Relaxed structures from a DFT study of the aqueous cleavage of the Si-O bond of Si(OH)3-OB(OH)2 (a cluster model of borosilicate glass) by OH⁻; 3 further explicit waters

They can include metastable forms and fragments. Learned potentials proposed many of the starting structures.

The reactants' complex (1 B, 12 H, 10 O and 1 Si atoms, charge -1, singlet), relaxed in B3LYP-D4 in a continuum of water:
24
pbc="F F F"
O -0.282 0.141 2.289
B -1.371 0.794 1.775
O -2.28 1.307 2.672
O -1.566 0.943 0.422
Si -0.585 0.397 -0.831
O -1.527 -0.496 -1.835
O -0.205 1.705 -1.748
O 0.652 -0.371 -0.172
O -1.924 -3.059 -0.971
O 2.931 0.888 0.158
O 0.591 -2.988 0.059
O 1.797 3.22 -0.673
H 0.271 -0.17 1.522
H -3.02 1.751 2.233
H -1.727 -1.424 -1.556
H 0.473 2.32 -1.372
H -1.018 -3.164 -0.577
H 0.645 -1.984 -0.01
H 2.084 0.363 0.006
H 3.564 0.549 -0.492
H 0.63 -3.18 1.008
H -1.963 -3.701 -1.696
H 1.528 3.721 0.112
H 2.3 2.439 -0.323

The products' complex (1 B, 12 H, 10 O and 1 Si atoms, charge -1, singlet), relaxed in B3LYP-D4 in a continuum of water:
24
pbc="F F F"
O -4.335 -0.488 -0.039
B -2.987 -0.4 0.264
O -2.266 0.496 -0.465
O -2.489 -1.207 1.257
Si 1.089 0.244 1.167
O 2.599 -0.348 0.919
O 0.135 -0.915 1.904
O 1.395 1.444 2.268
O 0.3 0.695 -0.136
O 0.831 -0.479 -2.442
O 2.851 -1.904 -1.304
O 0.405 3.209 -1.028
H -4.799 -1.133 0.514
H -1.274 0.54 -0.279
H 2.719 -0.958 0.147
H 0.42 -1.272 2.758
H 0.632 1.938 2.599
H 1.152 0.208 -3.045
H 0.618 0.001 -1.585
H -1.531 -1.091 1.467
H 2.546 -2.815 -1.178
H 2.131 -1.458 -1.822
H -0.511 3.421 -1.258
H 0.368 2.273 -0.682

An intermediate (1 B, 12 H, 10 O and 1 Si atoms, charge -1, singlet), relaxed in B3LYP-D4 in a continuum of water:
24
pbc="F F F"
O -0.836 -1.549 -2.641
B -1.195 -0.826 -1.529
O -2.532 -0.702 -1.243
O -0.271 -0.234 -0.711
Si 1.394 -0.205 -0.498
O 1.659 -0.985 -2.078
O 2.182 -1.499 0.254
O 2.254 1.174 -0.965
O -0.795 -0.71 2.581
O 1.058 0.587 1.084
O -2.784 0.646 1.137
O -0.773 2.583 0.876
H 0.157 -1.521 -2.676
H -2.675 -0.2 -0.4
H 2.441 -1.553 -2.109
H 2.213 -1.423 1.218
H 2.612 1.085 -1.86
H -0.716 -1.652 2.368
H 1.848 0.91 1.54
H -0.073 -0.269 2.059
H -2.201 1.426 0.985
H -2.211 0.071 1.695
H -0.067 1.884 0.923
H -0.689 2.962 -0.011
